Relaxed structures: Ba5SbP2

One point defect at a time was put into Ba5SbP2: P vacancy; Sb vacancy; Ba vacancy (4-fold site). The perfect cell has 32 atoms. Its lattice was held, and the atoms relaxed.

A neutral P vacancy in Ba5SbP2 (Fmmm), 32-atom cell, relaxed in r2SCAN:
{"group": "Cmm2", "cell": {"a": 12.578, "b": 15.407, "c": 12.578}, "sites": [["Ba", "4d", 0.2433, 0, 0.9972], ["Ba", "4d", 0.2492, 0, 0.5013], ["Ba", "4e", 0, 0.1319, 0.4037], ["Ba", "4e", 0, 0.1335, 0.0978], ["Ba", "4e", 0, 0.367, 0.8985], ["Ba", "4e", 0, 0.3707, 0.5973], ["Ba", "8f", 0.1525, 0.1333, 0.7499], ["Ba", "8f", 0.1588, 0.3643, 0.2554], ["P", "2a", 0, 0, 0.5934], ["P", "2a", 0, 0, 0.9068], ["P", "2b", 0, 0.5, 0.3941], ["P", "4d", 0.1563, 0.5, 0.7503], ["P", "4d", 0.1563, 0, 0.2494], ["Sb", "4c", 0.25, 0.25, 0.0004], ["Sb", "4c", 0.25, 0.25, 0.4986]]}

A neutral P vacancy in Ba5SbP2 (Fmmm), 32-atom cell, relaxed in PBEsol:
{"group": "Cmm2", "cell": {"a": 12.337, "b": 15.008, "c": 12.337}, "sites": [["Ba", "4d", 0.2418, 0, 0.9969], ["Ba", "4d", 0.2492, 0, 0.501], ["Ba", "4e", 0, 0.1327, 0.4045], ["Ba", "4e", 0, 0.1339, 0.0991], ["Ba", "4e", 0, 0.3678, 0.8985], ["Ba", "4e", 0, 0.3699, 0.5962], ["Ba", "8f", 0.153, 0.1343, 0.75], ["Ba", "8f", 0.159, 0.3635, 0.2546], ["P", "2a", 0, 0, 0.5965], ["P", "2a", 0, 0, 0.9055], ["P", "2b", 0, 0.5, 0.3918], ["P", "4d", 0.1545, 0, 0.25], ["P", "4d", 0.1546, 0.5, 0.7504], ["Sb", "4c", 0.25, 0.25, 0.0008], ["Sb", "4c", 0.25, 0.25, 0.4986]]}

A neutral Sb vacancy in Ba5SbP2 (Fmmm), 32-atom cell, relaxed in r2SCAN:
{"group": "C222", "cell": {"a": 12.578, "b": 15.407, "c": 12.578}, "sites": [["Ba", "4g", 0, 0.292, 0], ["Ba", "4h", 0, 0.2336, 0.5], ["Ba", "8l", 0.1002, 0.1207, 0.7591], ["Ba", "8l", 0.1014, 0.3799, 0.7294], ["Ba", "8l", 0.2243, 0.1216, 0.0949], ["Ba", "8l", 0.245, 0.3802, 0.3943], ["P", "4k", 0.25, 0.25, 0.5873], ["P", "4k", 0.25, 0.25, 0.9045], ["P", "8l", 0.0907, 0.2514, 0.2473], ["Sb", "2a", 0, 0, 0], ["Sb", "2c", 0, 0.5, 0.5], ["Sb", "2d", 0, 0, 0.5]]}

A neutral Sb vacancy in Ba5SbP2 (Fmmm), 32-atom cell, relaxed in PBEsol:
{"group": "C222", "cell": {"a": 12.337, "b": 15.008, "c": 12.337}, "sites": [["Ba", "4g", 0, 0.2706, 0], ["Ba", "4h", 0, 0.2396, 0.5], ["Ba", "8l", 0.0977, 0.1182, 0.7541], ["Ba", "8l", 0.1021, 0.3802, 0.7364], ["Ba", "8l", 0.2336, 0.1197, 0.0984], ["Ba", "8l", 0.2469, 0.3817, 0.3988], ["P", "4k", 0.25, 0.25, 0.5926], ["P", "4k", 0.25, 0.25, 0.9045], ["P", "8l", 0.094, 0.2518, 0.2481], ["Sb", "2a", 0, 0, 0], ["Sb", "2c", 0, 0.5, 0.5], ["Sb", "2d", 0, 0, 0.5]]}

A neutral Ba vacancy (4-fold site) in Ba5SbP2 (Fmmm), 32-atom cell, relaxed in r2SCAN:
{"group": "C2/m", "cell": {"a": 12.578, "b": 15.407, "c": 12.578, "beta": 90.0}, "sites": [["Ba", "2b", 0, 0.5, 0], ["Ba", "2c", 0, 0, 0.5], ["Ba", "2d", 0, 0.5, 0.5], ["Ba", "8j", 0.0906, 0.3682, 0.2494], ["Ba", "8j", 0.0928, 0.124, 0.7684], ["Ba", "8j", 0.2328, 0.1241, 0.0903], ["Ba", "8j", 0.2496, 0.1319, 0.4066], ["P", "4i", 0.0969, 0.5, 0.748], ["P", "4i", 0.0984, 0, 0.261], ["P", "4i", 0.2389, 0.5, 0.1002], ["P", "4i", 0.249, 0.5, 0.4051], ["Sb", "4g", 0, 0.2591, 0], ["Sb", "4h", 0, 0.2501, 0.5]]}

A neutral Ba vacancy (4-fold site) in Ba5SbP2 (Fmmm), 32-atom cell, relaxed in PBEsol:
{"group": "C2/m", "cell": {"a": 12.337, "b": 15.008, "c": 12.337, "beta": 90.0}, "sites": [["Ba", "2b", 0, 0.5, 0], ["Ba", "2c", 0, 0, 0.5], ["Ba", "2d", 0, 0.5, 0.5], ["Ba", "8j", 0.0904, 0.3666, 0.2497], ["Ba", "8j", 0.0921, 0.1254, 0.7672], ["Ba", "8j", 0.2338, 0.1253, 0.0897], ["Ba", "8j", 0.2497, 0.1335, 0.407], ["P", "4i", 0.0991, 0.5, 0.7483], ["P", "4i", 0.101, 0, 0.2609], ["P", "4i", 0.239, 0.5, 0.103], ["P", "4i", 0.2492, 0.5, 0.403], ["Sb", "4g", 0, 0.259, 0], ["Sb", "4h", 0, 0.2494, 0.5]]}
